Relaxed structures: R-3m MgCN2(01-12) on P3121 GeO2(10-10)

5 cells of MgCN2(01-12) on 3 of GeO2(10-10), with [01-1-1] along [1-210]; the film is strained by +4.5% and −2.7% in the plane and +0.9% along its normal. The learned potential PET-MAD placed the film on the substrate, for up to three pairs of terminations. DFT then relaxed up to 6 Å on each side of the interface, with the rest of the substrate held and the rest of the film rigid, and the same atoms of each slab alone.

The interface (35 C, 45 Ge, 35 Mg, 70 N and 90 O atoms), relaxed in r2SCAN+rVV10:
275
Lattice="4.9275 0 0 0 16.9522 0 0 0 51.2" pbc="T T F"
O 3.991 3.279 6.636
O 3.991 8.929 6.636
O 3.991 14.58 6.636
O 3.441 0.476 6.671
O 3.441 6.126 6.671
O 3.441 11.777 6.671
Ge 4.143 1.817 7.573
Ge 3.369 4.616 7.559
Ge 4.143 7.468 7.573
Ge 3.369 10.267 7.559
Ge 4.143 13.119 7.573
Ge 3.369 15.918 7.559
O 0.864 1.375 7.922
O 0.864 7.026 7.922
O 0.864 12.677 7.922
O 1.721 4.321 8.05
O 1.721 9.972 8.05
O 1.721 15.623 8.05
Ge 0.915 5.577 8.937
Ge 0.915 11.227 8.937
Ge 0.915 16.878 8.937
O 3.461 2.227 9.112
O 4.221 4.967 9.092
O 3.461 7.878 9.112
O 4.221 10.618 9.092
O 3.461 13.529 9.112
O 4.221 16.269 9.092
O 1.617 0.401 10.442
O 1.617 6.052 10.442
O 1.617 11.703 10.442
Ge 2.655 1.804 10.594
Ge 2.655 7.455 10.594
Ge 2.655 13.106 10.594
O 1.708 3.222 10.941
O 1.708 8.873 10.941
O 1.708 14.523 10.941
O 3.76 1.395 11.896
O 3.76 7.046 11.896
O 3.76 12.697 11.896
O 4.369 4.255 12.248
O 4.369 9.906 12.248
O 4.369 15.557 12.248
Ge 1.1 3.767 12.482
Ge 1.1 9.418 12.482
Ge 1.1 15.069 12.482
Ge 3.564 0 12.938
Ge 3.564 5.651 12.938
Ge 3.564 11.302 12.938
O 1.905 5.162 13.173
O 1.905 10.813 13.173
O 1.905 16.464 13.173
O 1.296 2.372 13.524
O 1.296 8.023 13.524
O 1.296 13.673 13.524
O 4.19 0.488 14.492
O 4.19 6.139 14.492
O 4.19 11.79 14.492
Ge 0.264 1.884 14.844
Ge 0.264 7.534 14.844
Ge 0.264 13.185 14.844
O 4.19 3.279 15.195
O 4.19 8.93 15.195
O 4.19 14.58 15.195
O 1.296 1.395 16.163
O 1.296 7.046 16.163
O 1.296 12.697 16.163
O 1.905 4.255 16.515
O 1.905 9.906 16.515
O 1.905 15.557 16.515
Ge 3.564 3.767 16.749
Ge 3.564 9.418 16.749
Ge 3.564 15.069 16.749
Ge 1.1 0 17.206
Ge 1.1 5.651 17.206
Ge 1.1 11.302 17.206
O 4.369 5.162 17.44
O 4.369 10.813 17.44
O 4.369 16.464 17.44
O 3.76 2.372 17.792
O 3.76 8.023 17.792
O 3.76 13.673 17.792
O 1.726 0.488 18.759
O 1.726 6.139 18.759
O 1.726 11.79 18.759
Ge 2.727 1.884 19.111
Ge 2.727 7.534 19.111
Ge 2.727 13.185 19.111
O 1.726 3.279 19.463
O 1.726 8.93 19.463
O 1.726 14.58 19.463
O 3.76 1.395 20.43
O 3.76 7.046 20.43
O 3.76 12.697 20.43
O 4.369 4.255 20.782
O 4.369 9.906 20.782
O 4.369 15.557 20.782
Ge 1.1 3.767 21.017
Ge 1.1 9.418 21.017
Ge 1.1 15.069 21.017
Ge 3.57 5.652 21.465
Ge 3.564 11.305 21.478
Ge 3.564 16.947 21.465
O 1.915 5.156 21.705
O 1.903 10.822 21.687
O 1.907 16.466 21.692
O 1.295 2.365 22.04
O 1.292 8.058 22.09
O 1.27 13.704 22.116
O 4.232 0.43 23.011
O 4.233 6.153 22.985
O 4.147 11.833 23.033
Ge 0.255 1.857 23.337
Ge 0.263 7.554 23.405
Ge 0.235 13.201 23.435
O 4.073 3.163 23.642
O 4.193 8.921 23.849
O 4.266 14.635 23.884
O 1.324 1.407 24.644
O 1.378 7.03 24.664
O 1.218 12.581 24.752
O 1.843 4.16 25.011
Ge 3.546 3.733 25.207
O 1.959 9.878 25.231
O 2.073 15.685 25.24
Ge 3.533 9.114 25.474
Ge 3.68 15 25.504
O 4.256 5.298 25.563
Ge 1.036 5.591 25.581
Ge 1.195 0.117 25.787
Ge 1.029 11.221 25.813
O 4.489 16.497 26.192
O 4.384 10.524 26.261
O 3.749 7.742 26.427
O 3.943 2.742 26.53
O 3.819 13.655 26.512
N 1.242 5.73 27.438
N 1.445 0.916 27.454
N 1.244 11.842 27.58
N 1.134 8.75 28.042
C 2.425 1.239 28.132
C 2.283 5.462 28.059
Mg 4.638 7.229 28.105
N 1.153 15.05 28.096
C 2.328 11.884 28.191
Mg 4.32 3.363 28.287
Mg 4.652 13.605 28.262
Mg 4.691 10.231 28.398
Mg 4.777 16.69 28.378
C 2.229 8.708 28.533
C 2.263 15.149 28.54
N 3.268 5.197 28.706
N 3.322 1.546 28.881
N 3.331 11.913 28.851
N 3.366 8.682 29.013
N 3.41 15.274 28.974
N 0.275 3.435 30.221
N 0.247 6.808 30.394
N 0.29 0.062 30.467
N 0.251 10.323 30.503
N 0.234 13.511 30.473
C 1.367 3.425 30.794
Mg 3.827 5.193 30.916
C 1.345 6.801 30.935
C 1.391 0.04 30.998
Mg 3.838 1.67 30.973
Mg 3.829 8.542 31.005
C 1.356 10.274 31.021
Mg 3.809 11.909 31.016
C 1.338 13.542 30.992
Mg 3.836 15.241 31.007
N 2.448 3.414 31.375
N 2.494 0.021 31.525
N 2.449 6.789 31.478
N 2.464 10.222 31.537
N 2.451 13.573 31.509
N 4.294 1.786 33.081
N 4.294 5.176 33.081
N 4.294 8.567 33.081
N 4.294 11.957 33.081
N 4.294 15.348 33.081
C 0.463 1.676 33.605
Mg 2.929 3.374 33.604
C 0.463 5.066 33.605
Mg 2.929 6.764 33.604
C 0.463 8.456 33.605
Mg 2.929 10.155 33.604
C 0.463 11.847 33.605
Mg 2.929 13.545 33.604
C 0.463 15.237 33.605
Mg 2.929 16.936 33.604
N 1.559 1.567 34.128
N 1.559 4.957 34.128
N 1.559 8.348 34.128
N 1.559 11.738 34.128
N 1.559 15.129 34.128
N 3.283 0.091 35.713
N 3.283 3.481 35.713
N 3.283 6.872 35.713
N 3.283 10.262 35.713
N 3.283 13.653 35.713
Mg 1.919 1.679 36.236
C 4.38 3.371 36.237
Mg 1.919 5.069 36.236
C 4.38 6.761 36.237
Mg 1.919 8.46 36.236
C 4.38 10.152 36.237
Mg 1.919 11.85 36.236
C 4.38 13.542 36.237
Mg 1.919 15.241 36.236
C 4.38 16.933 36.237
N 0.548 3.262 36.76
N 0.548 6.653 36.76
N 0.548 10.043 36.76
N 0.548 13.433 36.76
N 0.548 16.824 36.76
N 2.273 1.786 38.345
N 2.273 5.176 38.345
N 2.273 8.567 38.345
N 2.273 11.957 38.345
N 2.273 15.348 38.345
C 3.37 1.676 38.869
Mg 0.909 3.374 38.869
C 3.37 5.066 38.869
Mg 0.909 6.764 38.869
C 3.37 8.456 38.869
Mg 0.909 10.155 38.869
C 3.37 11.847 38.869
Mg 0.909 13.545 38.869
C 3.37 15.237 38.869
Mg 0.909 16.936 38.869
N 4.466 1.567 39.392
N 4.466 4.957 39.392
N 4.466 8.348 39.392
N 4.466 11.738 39.392
N 4.466 15.129 39.392
N 1.368 3.331 40.978
N 1.368 6.721 40.978
N 1.368 10.112 40.978
N 1.368 13.502 40.978
N 1.368 16.893 40.978
Mg 0.025 1.621 41.519
C 2.487 3.321 41.466
Mg 0.025 5.012 41.519
C 2.487 6.711 41.466
Mg 0.025 8.402 41.519
C 2.487 10.102 41.466
Mg 0.025 11.793 41.519
C 2.487 13.492 41.466
Mg 0.025 15.183 41.519
C 2.487 16.882 41.466
N 3.602 3.311 41.958
N 3.602 6.701 41.958
N 3.602 10.092 41.958
N 3.602 13.482 41.958
N 3.602 16.873 41.958
N 0.402 1.622 43.709
N 0.402 5.012 43.709
N 0.402 8.402 43.709
N 0.402 11.793 43.709
N 0.402 15.183 43.709
Mg 3.936 3.315 44.05
Mg 3.936 6.706 44.05
Mg 3.936 10.096 44.05
Mg 3.936 13.487 44.05
Mg 3.936 16.877 44.05
C 1.56 1.622 44.15
C 1.56 5.012 44.15
C 1.56 8.402 44.15
C 1.56 11.793 44.15
C 1.56 15.183 44.15
N 2.699 1.623 44.561
N 2.699 5.013 44.561
N 2.699 8.404 44.561
N 2.699 11.794 44.561
N 2.699 15.185 44.561

The strained slab of R-3m MgCN2(01-12) alone (35 C, 35 Mg and 70 N atoms), relaxed in r2SCAN+rVV10:
140
Lattice="4.9275 0 0 0 16.9522 0 0 0 30.24" pbc="T T F"
N 1.147 1.747 6.782
N 1.147 5.138 6.782
N 1.147 8.528 6.782
N 1.147 11.919 6.783
N 1.147 15.309 6.782
C 2.286 1.744 7.204
C 2.286 5.135 7.204
C 2.286 8.525 7.204
C 2.286 11.916 7.204
C 2.286 15.306 7.204
Mg 4.842 0.05 7.318
Mg 4.842 3.441 7.318
Mg 4.842 6.831 7.318
Mg 4.842 10.222 7.318
Mg 4.842 13.612 7.318
N 3.445 1.742 7.644
N 3.446 5.132 7.644
N 3.445 8.523 7.644
N 3.445 11.913 7.644
N 3.445 15.304 7.644
N 0.24 0.055 9.398
N 0.24 3.445 9.398
N 0.24 6.836 9.398
N 0.24 10.226 9.398
N 0.24 13.617 9.398
Mg 3.821 1.741 9.839
Mg 3.821 5.132 9.839
Mg 3.821 8.522 9.839
Mg 3.821 11.913 9.839
Mg 3.821 15.303 9.839
C 1.361 0.043 9.884
C 1.361 3.434 9.885
C 1.361 6.824 9.885
C 1.361 10.214 9.885
C 1.361 13.605 9.884
N 2.483 0.031 10.37
N 2.483 3.422 10.37
N 2.483 6.812 10.37
N 2.483 10.202 10.37
N 2.483 13.593 10.37
N 4.299 1.793 11.965
N 4.299 5.184 11.965
N 4.299 8.574 11.965
N 4.299 11.965 11.965
N 4.299 15.355 11.965
C 0.468 1.683 12.488
Mg 2.935 3.381 12.488
C 0.468 5.073 12.488
Mg 2.935 6.772 12.488
C 0.468 8.464 12.488
Mg 2.935 10.162 12.488
C 0.468 11.854 12.488
Mg 2.935 13.553 12.488
C 0.468 15.245 12.488
Mg 2.935 16.943 12.488
N 1.564 1.574 13.012
N 1.564 4.965 13.012
N 1.564 8.355 13.012
N 1.564 11.746 13.012
N 1.564 15.136 13.012
N 3.289 0.098 14.597
N 3.289 3.489 14.597
N 3.289 6.879 14.597
N 3.289 10.27 14.597
N 3.289 13.66 14.597
Mg 1.925 1.686 15.12
C 4.386 3.378 15.121
Mg 1.925 5.077 15.12
C 4.386 6.769 15.121
Mg 1.925 8.467 15.12
C 4.386 10.159 15.121
Mg 1.925 11.858 15.12
C 4.386 13.55 15.121
Mg 1.925 15.248 15.12
C 4.386 16.94 15.121
N 0.554 3.269 15.644
N 0.554 6.66 15.644
N 0.554 10.05 15.644
N 0.554 13.441 15.644
N 0.554 16.831 15.644
N 2.279 1.793 17.229
N 2.279 5.184 17.229
N 2.279 8.574 17.229
N 2.279 11.965 17.229
N 2.279 15.355 17.229
C 3.375 1.683 17.753
Mg 0.914 3.381 17.752
C 3.375 5.073 17.753
Mg 0.914 6.772 17.752
C 3.375 8.464 17.753
Mg 0.914 10.162 17.752
C 3.375 11.854 17.753
Mg 0.914 13.553 17.752
C 3.375 15.245 17.753
Mg 0.914 16.943 17.752
N 4.471 1.574 18.276
N 4.471 4.965 18.276
N 4.471 8.355 18.276
N 4.471 11.746 18.276
N 4.471 15.136 18.276
N 1.374 3.338 19.862
N 1.374 6.729 19.862
N 1.374 10.119 19.862
N 1.374 13.51 19.862
N 1.374 16.9 19.862
C 2.493 3.328 20.349
C 2.493 6.718 20.349
C 2.493 10.109 20.349
C 2.493 13.499 20.349
C 2.493 16.89 20.349
Mg 0.03 1.629 20.403
Mg 0.03 5.019 20.403
Mg 0.03 8.409 20.403
Mg 0.03 11.8 20.403
Mg 0.03 15.19 20.403
N 3.608 3.318 20.841
N 3.608 6.709 20.841
N 3.608 10.099 20.841
N 3.608 13.49 20.841
N 3.608 16.88 20.841
N 0.408 1.629 22.592
N 0.408 5.019 22.592
N 0.408 8.41 22.592
N 0.408 11.8 22.592
N 0.408 15.191 22.592
Mg 3.942 3.323 22.933
Mg 3.942 6.713 22.933
Mg 3.942 10.104 22.933
Mg 3.942 13.494 22.933
Mg 3.942 16.884 22.933
C 1.566 1.629 23.034
C 1.566 5.019 23.034
C 1.566 8.41 23.034
C 1.566 11.8 23.034
C 1.566 15.191 23.034
N 2.705 1.63 23.445
N 2.705 5.021 23.445
N 2.705 8.411 23.445
N 2.705 11.802 23.445
N 2.705 15.192 23.445

The interface (35 C, 45 Ge, 35 Mg, 70 N and 90 O atoms), relaxed in r2SCAN+rVV10:
275
Lattice="4.9275 0 0 0 16.9522 0 0 0 51.84" pbc="T T F"
O 1.282 1.756 6.664
O 1.282 7.407 6.664
O 1.282 13.057 6.664
O 1.879 4.441 7.069
O 1.879 10.092 7.069
O 1.879 15.743 7.069
Ge 1.12 0.377 7.545
Ge 1.12 6.028 7.545
Ge 1.12 11.679 7.545
Ge 3.36 4.082 7.806
Ge 3.36 9.733 7.806
Ge 3.36 15.383 7.806
O 4.401 5.41 7.918
O 4.401 11.061 7.918
O 4.401 16.711 7.918
O 3.791 2.586 8.498
O 3.791 8.236 8.498
O 3.791 13.887 8.498
O 1.827 0.457 9.222
O 1.827 6.108 9.222
O 1.827 11.758 9.222
Ge 2.71 1.862 9.716
Ge 2.71 7.513 9.716
Ge 2.71 13.163 9.716
O 1.727 3.269 10.081
O 1.727 8.92 10.081
O 1.727 14.571 10.081
O 3.753 1.383 11.026
O 3.753 7.033 11.026
O 3.753 12.684 11.026
O 4.374 4.265 11.383
O 4.374 9.915 11.383
O 4.374 15.566 11.383
Ge 1.099 3.767 11.631
Ge 1.099 9.418 11.631
Ge 1.099 15.068 11.631
Ge 3.564 0 12.081
Ge 3.564 5.651 12.081
Ge 3.564 11.302 12.081
O 1.905 5.162 12.316
O 1.905 10.813 12.316
O 1.905 16.464 12.316
O 1.296 2.372 12.667
O 1.296 8.023 12.667
O 1.296 13.673 12.667
O 4.19 0.488 13.635
O 4.19 6.139 13.635
O 4.19 11.79 13.635
Ge 0.264 1.884 13.987
Ge 0.264 7.534 13.987
Ge 0.264 13.185 13.987
O 4.19 3.279 14.338
O 4.19 8.93 14.338
O 4.19 14.58 14.338
O 1.296 1.395 15.306
O 1.296 7.046 15.306
O 1.296 12.697 15.306
O 1.905 4.255 15.658
O 1.905 9.906 15.658
O 1.905 15.557 15.658
Ge 3.564 3.767 15.892
Ge 3.564 9.418 15.892
Ge 3.564 15.069 15.892
Ge 1.1 0 16.349
Ge 1.1 5.651 16.349
Ge 1.1 11.302 16.349
O 4.369 5.162 16.583
O 4.369 10.813 16.583
O 4.369 16.464 16.583
O 3.76 2.372 16.935
O 3.76 8.023 16.935
O 3.76 13.673 16.935
O 1.726 0.488 17.902
O 1.726 6.139 17.902
O 1.726 11.79 17.902
Ge 2.727 1.884 18.254
Ge 2.727 7.534 18.254
Ge 2.727 13.185 18.254
O 1.726 3.279 18.606
O 1.726 8.93 18.606
O 1.726 14.58 18.606
O 3.76 1.395 19.573
O 3.76 7.046 19.573
O 3.76 12.697 19.573
O 4.369 4.255 19.925
O 4.369 9.906 19.925
O 4.369 15.557 19.925
Ge 1.1 3.767 20.159
Ge 1.1 9.418 20.159
Ge 1.1 15.069 20.159
Ge 3.564 0 20.616
Ge 3.564 5.651 20.616
Ge 3.564 11.302 20.616
O 1.905 5.162 20.85
O 1.905 10.813 20.85
O 1.905 16.464 20.85
O 1.296 2.372 21.202
O 1.296 8.023 21.202
O 1.296 13.673 21.202
O 4.179 0.525 22.165
O 4.229 6.097 22.165
O 4.18 11.812 22.158
Ge 0.265 1.9 22.542
Ge 0.289 7.497 22.522
Ge 0.217 13.236 22.496
O 4.155 8.869 22.729
O 4.237 3.318 22.945
O 4.131 14.618 22.851
O 1.839 9.915 23.777
O 1.258 12.757 23.799
O 1.23 1.393 23.915
O 1.194 7.102 23.963
Ge 3.477 9.486 24.189
O 1.845 15.551 24.222
O 1.983 4.421 24.306
Ge 3.507 15.053 24.426
Ge 3.618 3.832 24.494
Ge 1.063 11.229 24.633
O 4.32 10.851 24.861
Ge 1.02 16.916 24.924
Ge 1.119 5.729 25.077
O 4.285 16.46 25.115
O 4.407 5.186 25.257
O 3.497 8.212 25.399
O 3.728 13.659 25.443
O 3.63 2.38 25.487
O 1.964 11.471 26.079
O 1.617 0.478 26.504
Ge 2.359 2.103 26.647
O 1.591 6.489 26.615
Ge 2.263 8.152 26.614
Ge 2.539 13.043 26.563
O 1.267 3.331 27.031
O 1.08 9.301 26.969
O 1.273 14.006 27.121
N 3.236 12.345 28.205
N 3.047 8.117 28.344
N 3.064 1.694 28.366
N 3.077 4.97 28.641
N 3.136 15.454 28.625
Mg 1.504 10.071 28.75
C 4.32 12.098 28.723
C 4.204 1.683 28.849
C 4.167 8.202 28.868
Mg 1.756 16.93 28.907
Mg 1.649 3.489 28.968
Mg 1.743 6.509 28.994
Mg 1.735 13.874 29.012
C 4.186 5.015 29.085
C 4.241 15.425 29.087
N 0.418 11.822 29.321
N 0.346 1.651 29.403
N 0.282 8.295 29.463
N 0.402 5.061 29.553
N 0.451 15.4 29.57
N 2.222 10.132 30.862
N 2.197 0.098 31.09
N 2.154 3.338 31.09
N 2.185 6.782 31.098
N 2.181 13.55 31.081
C 3.31 10.138 31.435
Mg 0.851 11.859 31.514
C 3.299 0.049 31.609
Mg 0.823 1.683 31.595
C 3.265 3.343 31.597
Mg 0.815 5.052 31.614
C 3.293 6.768 31.614
Mg 0.84 8.435 31.568
C 3.3 13.537 31.579
Mg 0.841 15.302 31.609
N 4.393 10.145 32.015
N 4.38 3.348 32.107
N 4.403 6.757 32.127
N 4.416 13.521 32.081
N 4.41 16.95 32.128
N 1.303 1.738 33.684
N 1.303 5.128 33.684
N 1.303 8.519 33.684
N 1.303 11.909 33.684
N 1.303 15.3 33.684
C 2.399 1.627 34.208
Mg 4.866 3.326 34.208
C 2.399 5.018 34.208
Mg 4.866 6.716 34.208
C 2.399 8.408 34.208
Mg 4.866 10.107 34.208
C 2.399 11.799 34.208
Mg 4.866 13.497 34.208
C 2.399 15.189 34.208
Mg 4.866 16.888 34.208
N 3.495 1.519 34.731
N 3.495 4.909 34.731
N 3.495 8.3 34.731
N 3.495 11.69 34.731
N 3.495 15.08 34.731
N 0.292 0.043 36.317
N 0.292 3.433 36.317
N 0.292 6.823 36.317
N 0.292 10.214 36.317
N 0.292 13.604 36.317
Mg 3.856 1.631 36.84
C 1.389 3.323 36.84
Mg 3.856 5.021 36.84
C 1.389 6.713 36.84
Mg 3.856 8.412 36.84
C 1.389 10.103 36.84
Mg 3.856 11.802 36.84
C 1.389 13.494 36.84
Mg 3.856 15.192 36.84
C 1.389 16.884 36.84
N 2.485 3.214 37.364
N 2.485 6.604 37.364
N 2.485 9.995 37.364
N 2.485 13.385 37.364
N 2.485 16.776 37.364
N 4.21 1.738 38.949
N 4.21 5.128 38.949
N 4.21 8.519 38.949
N 4.21 11.909 38.949
N 4.21 15.3 38.949
C 0.379 1.627 39.472
Mg 2.846 3.326 39.472
C 0.379 5.018 39.472
Mg 2.846 6.716 39.472
C 0.379 8.408 39.472
Mg 2.846 10.107 39.472
C 0.379 11.799 39.472
Mg 2.846 13.497 39.472
C 0.379 15.189 39.472
Mg 2.846 16.888 39.472
N 1.475 1.519 39.996
N 1.475 4.909 39.996
N 1.475 8.3 39.996
N 1.475 11.69 39.996
N 1.475 15.08 39.996
N 3.305 3.283 41.582
N 3.305 6.673 41.582
N 3.305 10.063 41.582
N 3.305 13.454 41.582
N 3.305 16.844 41.582
Mg 1.961 1.573 42.122
C 4.424 3.272 42.069
Mg 1.961 4.963 42.122
C 4.424 6.663 42.069
Mg 1.961 8.354 42.122
C 4.424 10.053 42.069
Mg 1.961 11.744 42.122
C 4.424 13.444 42.069
Mg 1.961 15.135 42.122
C 4.424 16.834 42.069
N 0.612 3.263 42.561
N 0.612 6.653 42.561
N 0.612 10.044 42.561
N 0.612 13.434 42.561
N 0.612 16.825 42.561
N 2.339 1.573 44.312
N 2.339 4.964 44.312
N 2.339 8.354 44.312
N 2.339 11.745 44.312
N 2.339 15.135 44.312
Mg 0.945 3.267 44.653
Mg 0.945 6.657 44.653
Mg 0.945 10.048 44.653
Mg 0.945 13.438 44.653
Mg 0.945 16.829 44.653
C 3.497 1.573 44.754
C 3.497 4.964 44.754
C 3.497 8.354 44.754
C 3.497 11.745 44.754
C 3.497 15.135 44.754
N 4.636 1.575 45.165
N 4.636 4.965 45.165
N 4.636 8.356 45.165
N 4.636 11.746 45.165
N 4.636 15.137 45.165
